Relaxed structures: P6/mmm LaCu2(0001) on C2221 BaNb2O6(001)

3 cells of LaCu2(0001) on 1 of BaNb2O6(001), with [01-10] along [1-10]; the film is strained by +4.4% and −4.8% in the plane and +0.8% along its normal. The learned potential PET-MAD placed the film on the substrate, for up to three pairs of terminations. DFT then relaxed up to 6 Å on each side of the interface, with the rest of the substrate held and the rest of the film rigid, and the same atoms of each slab alone.

The interface (8 Ba, 18 Cu, 9 La, 16 Nb and 48 O atoms), relaxed in r2SCAN+rVV10:
99
Lattice="7.2419 0 0 -3.097 6.5462 0 0 0 43.2" pbc="T T F"
O 1.822 1.372 6.613
O 3.704 4.302 6.591
Ba 6.628 0.413 7
Ba 1.174 3.888 7.077
O -1.509 5.539 7.947
O -1.166 2.786 7.963
O 1.124 6.441 7.977
Nb 2.495 0.807 8.236
Nb 4.565 4.016 8.196
O 3.278 2.516 8.685
O 0.773 1.318 9.146
O 3.268 5.26 9.121
O 0.781 4.098 9.584
Nb -0.408 2.674 9.972
Nb 1.637 5.949 9.986
O 2.989 0.139 10.27
O 5.589 1.05 10.334
O 5.296 3.766 10.265
O 0.373 2.401 11.736
Ba 3.397 2.434 11.733
O 2.134 5.182 11.73
Ba -2.349 6.073 11.733
O 5.594 1.053 13.108
O 3.002 0.093 13.188
O 5.318 3.805 13.186
Nb -0.508 2.466 13.513
Nb 1.599 5.69 13.557
O 0.838 4.049 13.958
O 0.803 1.269 14.306
O 3.365 5.315 14.306
O 3.302 2.489 14.653
Nb 2.447 0.595 15.098
Nb 4.46 3.878 15.054
O -1.2 2.753 15.423
O 1.165 6.434 15.425
O -1.441 5.507 15.503
Ba 6.494 0.474 16.878
O 2.01 1.364 16.875
Ba 0.748 4.112 16.878
O 3.772 4.146 16.881
O -1.173 2.741 18.332
O -1.449 5.494 18.253
O 1.143 6.453 18.334
Nb 2.546 0.856 18.703
Nb 4.653 4.08 18.658
O 3.307 2.497 19.104
O 0.779 1.231 19.451
O 3.342 5.278 19.451
O 0.843 4.057 19.799
Nb -0.315 2.668 20.199
Nb 1.698 5.951 20.244
O 2.98 0.112 20.57
O 5.586 1.039 20.649
O 5.345 3.793 20.568
Ba 3.397 2.499 21.889
Ba -2.378 6.157 21.908
O 0.296 2.423 22.033
O 2.144 5.168 22.044
O 5.25 3.884 23.241
O 3.073 0.109 23.384
O 5.569 1.043 23.592
Nb -0.575 2.569 23.934
Nb 1.702 5.722 23.865
O 0.787 4.085 24.433
O 3.436 5.335 24.585
O 0.836 1.26 24.692
Nb 2.533 0.673 25.153
O 3.402 2.45 25.161
Nb 4.747 3.909 25.155
O -1.405 5.496 25.853
O 1.297 6.396 25.911
O -1.098 2.57 26.026
La 6.831 0.187 26.648
La 0.46 4.296 26.95
La 4.01 2.013 27.575
Cu 1.418 2.136 29.03
Cu 2.8 4.302 29.013
Cu -2.014 4.377 29.049
Cu -0.708 6.442 29.05
Cu 1.782 6.467 29.321
Cu -0.979 2.11 29.355
La 0.374 4.308 31.026
La -3.048 6.456 31.03
La 3.787 2.132 31.172
Cu 6.214 2.099 32.993
Cu 1.42 2.154 32.999
Cu -2.026 4.336 32.999
Cu 2.768 4.282 32.993
Cu -0.679 6.464 32.993
Cu 1.769 6.518 32.999
La 3.824 2.131 34.937
La 0.377 4.312 34.937
La -3.069 6.495 34.937
Cu 6.218 2.102 36.718
Cu 1.428 2.164 36.718
Cu -2.018 4.346 36.718
Cu 2.772 4.284 36.718
Cu -0.674 6.466 36.718
Cu 1.778 6.528 36.718

The slab of C2221 BaNb2O6(001) alone (8 Ba, 16 Nb and 48 O atoms), relaxed in r2SCAN+rVV10:
72
Lattice="7.2419 0 0 -3.097 6.5462 0 0 0 33.6" pbc="T T F"
O 3.704 4.302 7.13
O 1.822 1.372 7.152
Ba 6.628 0.413 7.539
Ba 1.174 3.888 7.616
O -1.166 2.786 8.502
O -1.509 5.539 8.487
O 1.124 6.441 8.517
Nb 4.565 4.016 8.736
Nb 2.495 0.807 8.776
O 3.278 2.516 9.225
O 0.773 1.318 9.685
O 3.268 5.26 9.66
O 0.781 4.098 10.123
Nb -0.408 2.674 10.511
Nb 1.637 5.949 10.526
O 2.989 0.139 10.809
O 5.296 3.766 10.804
O 5.589 1.05 10.874
O 0.373 2.401 12.275
Ba 3.397 2.434 12.272
O 2.134 5.182 12.269
Ba -2.349 6.073 12.272
O 5.594 1.053 13.647
O 3.002 0.093 13.728
O 5.318 3.805 13.726
Nb -0.508 2.466 14.052
Nb 1.599 5.69 14.097
O 0.838 4.049 14.497
O 0.803 1.269 14.845
O 3.365 5.315 14.845
O 3.302 2.489 15.192
Nb 2.447 0.595 15.638
Nb 4.46 3.878 15.593
O -1.2 2.753 15.962
O -1.441 5.507 16.043
O 1.165 6.434 15.964
Ba 6.494 0.474 17.418
O 2.01 1.364 17.415
Ba 0.748 4.112 17.418
O 3.772 4.146 17.421
O -1.449 5.494 18.793
O -1.173 2.741 18.871
O 1.143 6.453 18.873
Nb 2.546 0.856 19.242
Nb 4.653 4.08 19.198
O 3.307 2.497 19.643
O 0.779 1.231 19.99
O 3.342 5.278 19.99
O 0.843 4.057 20.338
Nb -0.315 2.668 20.739
Nb 1.698 5.951 20.783
O 2.98 0.112 21.11
O 5.345 3.793 21.107
O 5.586 1.039 21.188
O 0.326 2.342 22.544
Ba 3.386 2.495 22.453
O 2.151 5.197 22.535
Ba -2.373 6.116 22.481
O 3.035 0.26 24.036
O 5.59 1.008 23.956
O 5.306 3.836 24.06
Nb 1.64 5.607 24.44
Nb -0.448 2.322 24.457
O 0.747 4.033 24.569
O 0.888 1.203 25.073
O 3.317 5.129 25.092
Nb 2.662 0.73 25.825
Nb 4.788 4.079 25.842
O 3.323 2.472 26.08
O -1.166 2.738 26.225
O 1.092 6.292 26.233
O -1.567 5.586 26.48

The strained slab of P6/mmm LaCu2(0001) alone (18 Cu and 9 La atoms), relaxed in r2SCAN+rVV10:
27
Lattice="7.2419 0 0 -3.097 6.5462 0 0 0 22.4" pbc="T T F"
La 3.801 2.181 6.523
La 0.355 4.363 6.523
La -3.091 6.546 6.523
Cu 4.851 0.026 8.213
Cu 1.405 2.208 8.213
Cu 6.198 2.154 8.213
Cu 2.752 4.336 8.213
Cu -2.042 4.39 8.213
Cu -0.695 6.518 8.213
La 3.8 2.18 10.183
La 0.353 4.362 10.183
La -3.093 6.544 10.183
Cu 4.853 0.032 12.111
Cu 1.407 2.214 12.111
Cu 6.201 2.159 12.106
Cu 2.755 4.341 12.106
Cu -2.04 4.396 12.111
Cu -0.692 6.523 12.106
La 0.015 0.008 14.05
La 3.81 2.19 14.05
La 0.364 4.372 14.05
Cu 4.862 0.042 15.831
Cu 1.415 2.224 15.831
Cu 6.205 2.161 15.831
Cu 2.759 4.343 15.831
Cu -2.031 4.406 15.831
Cu -0.687 6.525 15.831

The interface (8 Ba, 18 Cu, 9 La, 16 Nb and 48 O atoms), relaxed in r2SCAN+rVV10:
99
Lattice="7.2419 0 0 -3.097 6.5462 0 0 0 44.8" pbc="T T F"
O 1.869 1.171 6.763
Ba 6.572 0.49 7.31
O -1.747 5.418 7.992
O 1.106 6.444 8.287
Nb 2.562 0.884 8.363
O -1.153 2.72 8.442
O 3.371 2.596 8.636
Nb 4.68 4.058 8.924
O 0.879 1.238 9.434
O 3.249 5.252 9.39
O 0.848 4.073 9.992
Nb -0.201 2.594 10.173
Nb 1.576 5.988 10.269
O 2.971 0.166 10.559
O 5.604 1.045 10.622
O 5.353 3.863 10.662
O 0.383 2.346 12.076
Ba 3.375 2.41 12.113
O 2.142 5.236 12.055
Ba -2.385 6.11 12.117
O 5.594 1.053 13.428
O 3.002 0.093 13.508
O 5.318 3.805 13.506
Nb -0.508 2.466 13.833
Nb 1.599 5.69 13.877
O 0.838 4.049 14.278
O 0.803 1.269 14.625
O 3.365 5.315 14.625
O 3.302 2.489 14.973
Nb 2.447 0.595 15.418
Nb 4.46 3.878 15.374
O -1.2 2.753 15.742
O 1.165 6.434 15.745
O -1.441 5.507 15.823
Ba 6.494 0.474 17.198
O 2.01 1.364 17.195
Ba 0.748 4.112 17.198
O 3.772 4.146 17.201
O -1.449 5.494 18.573
O -1.173 2.741 18.651
O 1.143 6.453 18.654
Nb 2.546 0.856 19.023
Nb 4.653 4.08 18.978
O 3.307 2.497 19.423
O 0.779 1.231 19.771
O 3.342 5.278 19.771
O 0.843 4.057 20.118
Nb -0.315 2.668 20.519
Nb 1.698 5.951 20.564
O 2.98 0.112 20.89
O 5.345 3.793 20.888
O 5.586 1.039 20.968
Ba 3.304 2.535 22.216
O 0.442 2.325 22.337
O 2.129 5.218 22.341
Ba -2.374 6.077 22.327
O 5.68 0.966 23.726
O 2.857 0.512 23.987
Nb -0.509 2.554 24.005
Nb 1.482 5.941 24.101
O 0.348 4.33 24.221
O 5.025 3.501 24.3
O 2.971 5.055 25.005
O 0.6 1.662 25.294
Nb 2.336 0.785 25.935
O 4.261 0.073 26.096
Nb 4.292 4.098 26.077
O -1.541 5.592 26.332
O 3.004 2.583 26.425
Ba 0.759 3.999 26.68
O 5.505 3.057 27.347
O 3.48 4.998 27.727
La 5.649 0.72 27.926
La -1.501 5.196 28.874
La 2.75 2.878 28.973
Cu 0 2.928 30.477
Cu 1.278 5.014 30.499
Cu 3.488 0.676 30.587
Cu 0.881 0.712 30.681
Cu 4.856 2.801 30.834
Cu 3.699 5.094 30.92
La 5.769 0.656 32.616
La 2.328 2.812 32.644
La -1.059 5.035 32.621
Cu 0.949 0.617 34.535
Cu 3.396 0.672 34.541
Cu 4.744 2.799 34.535
Cu -0.05 2.854 34.541
Cu 1.298 4.981 34.535
Cu 3.746 5.036 34.541
La 5.8 0.648 36.479
La 2.354 2.83 36.479
La -1.092 5.012 36.479
Cu 0.953 0.62 38.26
Cu 3.405 0.682 38.26
Cu 4.749 2.801 38.26
Cu -0.041 2.864 38.26
Cu 1.302 4.984 38.26
Cu 3.754 5.046 38.26

The slab of C2221 BaNb2O6(001) alone (8 Ba, 16 Nb and 48 O atoms), relaxed in r2SCAN+rVV10:
72
Lattice="7.2419 0 0 -3.097 6.5462 0 0 0 34.56" pbc="T T F"
O 1.869 1.171 6.843
Ba 6.572 0.49 7.389
O -1.747 5.418 8.072
Nb 2.562 0.884 8.442
O 1.106 6.444 8.366
O -1.153 2.72 8.522
O 3.371 2.596 8.715
Nb 4.68 4.058 9.003
O 0.879 1.238 9.513
O 3.249 5.252 9.47
O 0.848 4.073 10.071
Nb -0.201 2.594 10.252
Nb 1.576 5.988 10.348
O 2.971 0.166 10.638
O 5.604 1.045 10.701
O 5.353 3.863 10.742
O 2.142 5.236 12.134
O 0.383 2.346 12.155
Ba 3.375 2.41 12.192
Ba -2.385 6.11 12.196
O 5.594 1.053 13.507
O 3.002 0.093 13.588
O 5.318 3.805 13.585
Nb -0.508 2.466 13.912
Nb 1.599 5.69 13.956
O 0.838 4.049 14.357
O 0.803 1.269 14.705
O 3.365 5.315 14.705
O 3.302 2.489 15.052
Nb 2.447 0.595 15.497
Nb 4.46 3.878 15.453
O -1.2 2.753 15.822
O 1.165 6.434 15.824
O -1.441 5.507 15.902
Ba 6.494 0.474 17.277
O 2.01 1.364 17.274
Ba 0.748 4.112 17.277
O 3.772 4.146 17.28
O -1.173 2.741 18.731
O -1.449 5.494 18.653
O 1.143 6.453 18.733
Nb 2.546 0.856 19.102
Nb 4.653 4.08 19.058
O 3.307 2.497 19.503
O 0.779 1.231 19.85
O 3.342 5.278 19.85
O 0.843 4.057 20.198
Nb -0.315 2.668 20.598
Nb 1.698 5.951 20.643
O 2.98 0.112 20.97
O 5.586 1.039 21.048
O 5.345 3.793 20.967
O 0.336 2.376 22.42
Ba 3.389 2.525 22.367
O 2.151 5.18 22.404
Ba -2.342 6.108 22.353
O 3.015 0.162 23.804
O 5.648 0.988 23.823
O 5.29 3.731 23.899
Nb -0.455 2.677 24.254
Nb 1.849 5.867 24.27
O 0.837 4.036 24.545
O 0.789 1.24 25.009
O 3.373 5.074 25.02
Nb 2.494 0.64 25.546
O 3.156 2.344 25.899
O 1.151 6.3 26.044
O -1.098 2.854 26.197
Nb 4.655 4.1 26.19
O -1.408 5.611 26.477
Ba 1.193 3.966 27.116
O 3.792 4.155 27.735

The interface (8 Ba, 18 Cu, 9 La, 16 Nb and 48 O atoms), relaxed in r2SCAN+rVV10:
99
Lattice="7.2419 0 0 -3.097 6.5462 0 0 0 44.8" pbc="T T F"
O 3.86 4.379 6.686
Ba 6.509 0.42 7.202
O -1.523 5.83 7.886
O -1.224 2.82 8.179
Nb 4.405 3.844 8.281
O 1.178 6.463 8.349
O 3.188 2.394 8.524
Nb 2.454 0.582 8.83
O 0.743 1.361 9.314
O 3.404 5.247 9.349
O 0.797 4.133 9.903
Nb -0.428 2.788 10.132
Nb 1.817 5.882 10.128
O 5.242 3.762 10.462
O 2.921 0.09 10.575
O 5.586 1.023 10.559
O 0.318 2.397 11.955
Ba 3.38 2.449 12.029
O 2.192 5.186 11.986
Ba -2.403 6.079 12.033
O 5.594 1.053 13.337
O 3.002 0.093 13.418
O 5.318 3.805 13.415
Nb -0.508 2.466 13.742
Nb 1.599 5.69 13.786
O 0.838 4.049 14.187
O 0.803 1.269 14.535
O 3.365 5.315 14.535
O 3.302 2.489 14.882
Nb 2.447 0.595 15.327
Nb 4.46 3.878 15.283
O -1.2 2.753 15.652
O -1.441 5.507 15.732
O 1.165 6.434 15.654
Ba 6.494 0.474 17.107
O 2.01 1.364 17.104
Ba 0.748 4.112 17.107
O 3.772 4.146 17.11
O -1.449 5.494 18.483
O -1.173 2.741 18.561
O 1.143 6.453 18.563
Nb 2.546 0.856 18.932
Nb 4.653 4.08 18.887
O 3.307 2.497 19.333
O 0.779 1.231 19.68
O 3.342 5.278 19.68
O 0.843 4.057 20.028
Nb -0.315 2.668 20.428
Nb 1.698 5.951 20.473
O 2.98 0.112 20.799
O 5.345 3.793 20.797
O 5.586 1.039 20.878
Ba -2.37 6.121 22.139
Ba 3.332 2.515 22.19
O 0.354 2.34 22.27
O 2.181 5.219 22.265
O 5.522 1.097 23.64
O 2.866 0.275 23.798
O 5.149 3.854 23.761
Nb -0.57 2.611 24.001
Nb 1.52 5.94 23.972
O 0.582 4.215 24.225
O 0.724 1.511 25.041
O 3.105 5.311 25.011
O 3.251 2.614 25.466
Nb 4.497 4.217 25.627
Nb 2.397 0.895 25.684
O -1.284 2.79 26.025
O 1.096 6.538 26.004
O -1.553 5.599 26.358
Ba 1.002 3.976 26.624
O 2.472 1.382 27.644
La 5.043 1.429 27.668
La -1.522 5.918 28.793
La 2.431 3.27 29.314
Cu -0.279 3.54 30.32
Cu 1.047 5.66 30.393
Cu 3.457 5.793 30.651
Cu 0.638 1.343 30.757
Cu 4.658 3.453 30.873
Cu 3.239 1.253 31
La -1.314 5.656 32.628
La 5.623 1.283 32.659
La 2.121 3.525 32.761
Cu 0.746 1.289 34.595
Cu 3.194 1.344 34.601
Cu -0.253 3.526 34.601
Cu 4.542 3.471 34.595
Cu 1.095 5.653 34.595
Cu 3.543 5.708 34.601
La 5.598 1.32 36.539
La 2.151 3.502 36.539
La -1.295 5.684 36.539
Cu 0.75 1.291 38.32
Cu 3.202 1.354 38.32
Cu -0.244 3.536 38.32
Cu 4.546 3.473 38.32
Cu 1.1 5.655 38.32
Cu 3.552 5.718 38.32

The slab of C2221 BaNb2O6(001) alone (8 Ba, 16 Nb and 48 O atoms), relaxed in r2SCAN+rVV10:
72
Lattice="7.2419 0 0 -3.097 6.5462 0 0 0 34.56" pbc="T T F"
O 3.86 4.379 6.847
Ba 6.509 0.42 7.363
O -1.523 5.83 8.048
O -1.224 2.82 8.34
Nb 4.405 3.844 8.443
O 1.178 6.463 8.51
O 3.188 2.394 8.685
Nb 2.454 0.582 8.991
O 0.743 1.361 9.475
O 3.404 5.247 9.511
O 0.797 4.133 10.064
Nb -0.428 2.788 10.294
Nb 1.817 5.882 10.289
O 5.242 3.762 10.623
O 2.921 0.09 10.736
O 5.586 1.023 10.72
O 0.318 2.397 12.117
O 2.192 5.186 12.147
Ba 3.38 2.449 12.19
Ba -2.403 6.079 12.194
O 5.594 1.053 13.498
O 3.002 0.093 13.579
O 5.318 3.805 13.577
Nb -0.508 2.466 13.903
Nb 1.599 5.69 13.948
O 0.838 4.049 14.348
O 0.803 1.269 14.696
O 3.365 5.315 14.696
O 3.302 2.489 15.044
Nb 4.46 3.878 15.444
Nb 2.447 0.595 15.489
O -1.2 2.753 15.813
O 1.165 6.434 15.815
O -1.441 5.507 15.894
Ba 6.494 0.474 17.269
O 2.01 1.364 17.266
Ba 0.748 4.112 17.269
O 3.772 4.146 17.272
O -1.449 5.494 18.644
O -1.173 2.741 18.722
O 1.143 6.453 18.724
Nb 4.653 4.08 19.049
Nb 2.546 0.856 19.093
O 3.307 2.497 19.494
O 0.779 1.231 19.841
O 3.342 5.278 19.841
O 0.843 4.057 20.189
Nb -0.315 2.668 20.59
Nb 1.698 5.951 20.634
O 2.98 0.112 20.961
O 5.586 1.039 21.039
O 5.345 3.793 20.959
Ba -2.349 6.086 22.348
O 0.384 2.369 22.398
Ba 3.341 2.454 22.358
O 2.123 5.215 22.412
O 5.66 1.017 23.812
O 5.295 3.764 23.801
O 3.038 0.181 23.888
Nb 1.523 5.804 24.233
Nb -0.378 2.36 24.272
O 0.843 4.06 24.54
O 0.994 1.322 25.013
O 3.352 5.302 24.998
Nb 4.63 4.029 25.541
O 3.374 2.695 25.889
O -1.066 2.805 26.039
Nb 2.436 0.594 26.181
O 1.091 6.317 26.187
O -1.529 5.422 26.468
Ba 1.063 3.778 27.108
O 2.014 1.345 27.727
